Relaxed structures from a DFT study of V3O5 (C2/c)

They can include metastable forms and reference structures, such as a clean host or a free molecule. Learned potentials proposed many of the starting structures, and made any amorphous part.

A crystal (V3O5, net moment 10 μB), relaxed in rev-vdW-DF2:
{"group": "C2/c", "cell": {"a": 10.017, "b": 4.961, "c": 7.037, "beta": 112.01}, "sites": [["O", "4e", 0, 0.1942, 0.25], ["O", "8f", 0.0826, 0.3418, 0.945], ["O", "8f", 0.1926, 0.1509, 0.6614], ["V", "4a", 0, 0, 0], ["V", "8f", 0.1289, 0.4941, 0.719]]}

A crystal (V3O5, net moment 20 μB), relaxed in rev-vdW-DF2:
{"group": "P2_1/c", "cell": {"a": 9.85, "b": 4.96, "c": 7.037, "beta": 109.45}, "sites": [["O", "4e", 0.0574, 0.0991, 0.2189], ["O", "4e", 0.1674, 0.5918, 0.1124], ["O", "4e", 0.25, 0.0558, 0], ["O", "4e", 0.3326, 0.5918, 0.8876], ["O", "4e", 0.4426, 0.0991, 0.7812], ["V", "4e", 0.1212, 0.7441, 0.8402], ["V", "4e", 0.25, 0.25, 0.75], ["V", "4e", 0.3789, 0.7441, 0.1599]]}
